Relaxed point defects in Ba4GaON3 (Pbca)

Each is one defect in a periodic cell, named by the atoms that it adds and removes. Nearby atoms may have rearranged, and its site needn't be the most stable one. Unless it was free, the lattice is the bulk crystal's, which may come from another functional.

Ga in place of one Ba atom (Ba63Ga17N48O16, charge +1), relaxed in r2SCAN:
144
Lattice="-7.8764 0 7.8645 7.8764 0 7.8645 0 24.7194 0" pbc="T T T"
N -0.37 21.645 1.082
Ba -0.019 1.477 1.191
Ba -1.26 10.714 1.388
Ba 0.565 18.433 1.778
Ba -0.535 6.547 2.102
Ba 0.103 13.863 2.225
Ba 1.226 23.284 2.605
N -1.236 3.229 2.709
N -2.52 15.425 2.809
N 0.421 9.235 2.887
Ba 1.446 3.668 3.613
O -2.055 24.08 3.704
Ga -2.469 4.192 3.796
Ga -1.497 16.617 3.802
N -1.322 18.505 3.836
N -2.561 6.06 3.895
O -2.34 11.522 3.886
O 1.725 0.852 4.048
N 1.399 6.297 4.02
Ga 2.109 20.511 4.038
Ba -1.32 21.241 3.979
Ga 1.487 8.166 4.087
O 1.59 13.049 4.248
Ba -2.567 8.647 4.349
Ba 2.306 15.823 4.439
N 1.859 18.668 4.504
N -3.509 3.097 4.989
N 4.398 3.115 5.016
Ba 0.009 10.896 5.002
N 1.147 21.83 4.981
Ba -1.125 1.54 5.154
N 2.676 9.155 5.198
Ba -2.518 13.889 5.228
Ba 5.225 13.857 5.242
Ba -4.032 23.149 5.161
Ba 3.837 23.084 5.241
N -5.261 9.181 5.256
N -0.345 16.135 5.258
Ga 0.06 18.244 5.275
Ba 3.418 5.78 5.824
Ba -4.438 5.739 5.853
Ba -3.343 18.58 5.884
Ba -0.475 5.77 6.005
Ba 4.488 18.823 5.967
Ba 2.765 1.566 6.545
Ba -5.096 1.517 6.581
N -4.235 15.515 6.597
N -2.789 21.354 6.63
N 5.293 21.431 6.593
N 6.658 9.155 6.747
Ba 4.004 10.824 6.672
Ba -3.946 10.917 6.726
Ba 0.068 23.438 6.689
N 0.448 3.146 6.806
N -1.227 9.225 6.781
Ba 1.055 13.627 6.933
N 3.517 15.176 6.882
N -0.523 18.901 7.042
Ba 1.837 20.53 7.351
Ga -1.349 20.557 7.546
O 5.922 0.61 7.602
O -1.916 0.603 7.68
Ba -6.476 8.625 7.706
Ba 1.395 8.715 7.667
Ba -1.268 16.28 7.726
Ga 6.542 20.547 7.746
N 5.327 6.243 7.782
N -2.54 6.303 7.784
Ga 5.432 8.112 7.767
Ga -2.45 8.179 7.799
O -1.588 13.353 7.805
Ga -5.283 16.605 7.765
N 6.556 18.671 7.766
Ba -5.405 21.024 7.841
O 6.241 13.13 7.859
Ba 6.128 16.13 7.904
Ga 2.54 16.433 7.942
N -5.078 18.46 7.902
O 2.271 23.923 7.924
Ga -6.377 4.184 7.99
Ga 1.5 4.208 8.017
N -6.509 6.061 7.982
N 1.391 6.087 7.978
O -5.587 23.881 7.952
Ba -2.485 3.661 8.114
Ba 5.325 3.66 8.099
N 2.96 18.22 8.076
O 2.072 11.667 8.202
O -5.701 12.078 8.301
N -6.615 15.752 8.83
N -0.393 21.576 8.835
Ba 4.91 23.146 8.91
N -5.104 3.208 9.005
N 2.735 3.194 9.049
N -3.52 9.238 9.003
N 4.389 9.159 9.002
Ba -3.885 14.033 9.025
N 1.169 15.656 9.047
Ba -2.871 23.213 8.964
Ba 4.033 13.68 9.124
Ba 0.052 1.496 9.15
Ba -1.2 10.817 9.249
Ba 0.627 18.423 9.714
Ba -4.432 6.549 9.763
Ba 3.437 6.562 9.771
Ba 4.522 19.108 9.9
Ba -0.494 6.531 9.956
Ba -3.8 18.452 10.265
Ba 1.327 23.135 10.351
Ba -0.093 13.986 10.535
Ba 4.011 1.403 10.64
N -1.209 3.229 10.599
Ba -4.996 10.924 10.627
Ba -3.88 1.442 10.672
Ba 2.805 10.822 10.667
N -4.472 21.203 10.709
N 3.486 21.577 10.75
N 0.351 9.228 10.83
N -2.994 15.674 10.9
O -2.225 24.074 11.487
Ba 1.49 3.66 11.555
N -1.414 18.49 11.576
Ba -1.394 21.142 11.607
Ga -2.45 4.194 11.672
N -2.56 6.061 11.727
O -2.279 11.557 11.72
Ba 2.725 15.985 11.653
Ga -1.61 16.615 11.783
N 2.57 18.591 11.787
O 1.806 0.7 11.88
N 1.414 6.288 11.918
Ga 2.37 20.476 11.851
Ga 1.438 8.156 12.016
O 1.83 13.015 11.962
Ba -2.504 8.635 12.104
N -0.451 15.595 12.898
N 1.126 21.413 12.913
Ba -1.14 1.493 13.043
Ba -0.005 10.901 12.985
Ba 0.49 18.305 13.587
Ba -0.497 5.743 13.873
Ba 1.15 13.957 14.414
Ba -0.003 23.196 14.475
N 0.47 3.116 14.629

Ga in place of one Ba atom (Ba63Ga17N48O16, charge -1), relaxed in r2SCAN:
144
Lattice="-7.8764 0 7.8645 7.8764 0 7.8645 0 24.7194 0" pbc="T T T"
Ga -0.246 1.465 0.636
N -0.454 21.658 1.04
Ba -1.109 10.82 1.241
N 1.118 15.53 1.17
Ba 0.431 19.003 1.869
Ba -0.476 6.503 2.089
Ba 1.121 23.444 2.512
N -1.27 3.3 2.804
N 0.494 9.185 2.819
Ba -0.135 13.826 2.772
Ba 1.294 3.258 3.421
Ba 2.394 16.074 3.647
O -1.942 11.69 3.731
Ga -1.554 16.591 3.798
N -1.44 18.464 3.824
Ga -2.512 4.247 3.856
N -2.582 6.122 3.871
O -1.979 23.983 3.905
N 1.472 6.225 3.968
Ga 1.569 8.1 4.007
N 2.461 18.684 4.002
Ga 2.366 20.571 4.018
O 1.987 13.06 4.105
O 2.188 0.646 4.171
Ba -2.438 8.699 4.223
Ba -1.476 21.137 4.155
N 4.547 3.124 4.963
N -0.519 15.52 5.017
Ba 3.794 23.267 5.017
N -3.516 3.152 5.079
N -5.092 9.133 5.143
N 2.75 9.144 5.087
Ba 0.14 10.863 5.082
N 1.153 21.561 5.091
Ba -1.209 1.538 5.219
Ba -2.839 13.895 5.206
Ba 4.999 13.922 5.188
Ba -4.118 23.235 5.203
Ba 3.464 5.642 5.736
Ba 0.429 18.224 5.802
Ba -0.385 5.707 5.921
Ba -4.403 5.831 5.881
Ba -3.494 18.145 5.997
Ba 4.349 18.185 5.978
Ba 2.931 1.55 6.602
Ba 1.09 13.916 6.594
N -2.757 21.451 6.634
Ba -0.091 23.243 6.642
N -1.156 9.179 6.681
Ba -3.862 10.876 6.701
Ba 4.028 10.893 6.674
N 5.121 21.588 6.685
Ba -5.048 1.481 6.846
N 0.546 3.091 6.769
N -4.468 15.444 6.782
N 3.408 15.531 6.786
Ba 1.489 8.638 7.543
Ba -6.413 8.637 7.64
Ba -5.397 20.983 7.593
Ba 2.515 21.124 7.642
O -2.089 0.794 7.72
O 5.859 0.938 7.743
Ga -2.379 8.158 7.744
Ga 5.478 8.159 7.698
O -1.932 13.088 7.712
O 5.886 13.061 7.671
Ga -1.532 20.501 7.72
Ga 6.338 20.577 7.724
O -5.39 23.675 7.731
N -2.434 6.294 7.756
N 5.342 6.299 7.762
N -1.458 18.623 7.808
N 6.416 18.698 7.78
N -6.539 6.001 7.922
N 1.452 6.045 7.927
N 2.475 18.483 7.941
Ga 1.547 4.176 8.012
O -5.986 11.616 8.022
O 1.939 11.682 8.019
Ga -5.513 16.52 7.987
Ga 2.365 16.607 7.997
N -5.394 18.378 7.973
O 1.974 24.066 8.041
Ba -2.349 3.676 8.053
Ga -6.393 4.134 8.084
Ba -1.484 16.034 8.121
Ba 6.384 16.065 8.121
Ba 5.425 3.697 8.248
N -3.433 9.232 8.944
N 4.432 9.257 8.895
N -0.473 21.588 8.899
Ba 0.137 1.442 9.014
N -4.897 3.399 8.98
Ba 3.815 13.856 9.034
Ba -2.892 23.185 9.026
N 2.725 3.185 9.131
Ba -1.066 10.838 9.094
Ba -4.034 13.83 9.066
N 1.146 15.608 9.062
Ba 5.172 23.272 9.166
Ba -4.403 6.315 9.723
Ba 3.484 6.642 9.722
Ba 0.434 18.951 9.739
Ba -0.42 6.575 9.913
Ba -3.501 18.933 9.923
Ba 4.378 18.915 9.922
Ba -5.065 10.796 10.494
Ba 2.823 10.818 10.506
Ba 1.102 23.177 10.51
Ba -3.672 1.531 10.609
N -1.057 3.237 10.609
Ba -0.135 13.846 10.643
N -2.818 15.615 10.615
N 5.081 15.597 10.612
N 3.403 21.57 10.637
Ba 4.024 1.463 10.706
N 0.549 9.215 10.699
N -4.417 21.604 10.689
Ba 1.566 3.693 11.529
Ga -2.314 4.221 11.634
O -1.94 11.733 11.582
Ba 2.435 16.025 11.556
O -1.97 24.129 11.571
N -2.472 6.091 11.698
Ga -1.577 16.602 11.67
N -1.47 18.478 11.728
N 1.422 6.273 11.923
N 2.501 18.638 11.903
Ga 2.394 20.513 11.894
Ga 1.55 8.143 11.95
Ba -2.516 8.668 11.997
O 1.98 13.071 11.953
O 1.863 0.715 12.064
Ba -1.523 21.102 12.054
N -0.54 15.524 12.885
N 1.147 21.498 12.944
Ba -1.037 1.533 12.996
Ba 0.097 10.859 12.955
Ba 0.424 18.185 13.667
Ba -0.514 5.764 13.858
N -1.154 9.129 14.504
Ba 1.069 13.869 14.471
Ba 0.064 23.282 14.545
N 0.229 2.951 15.08
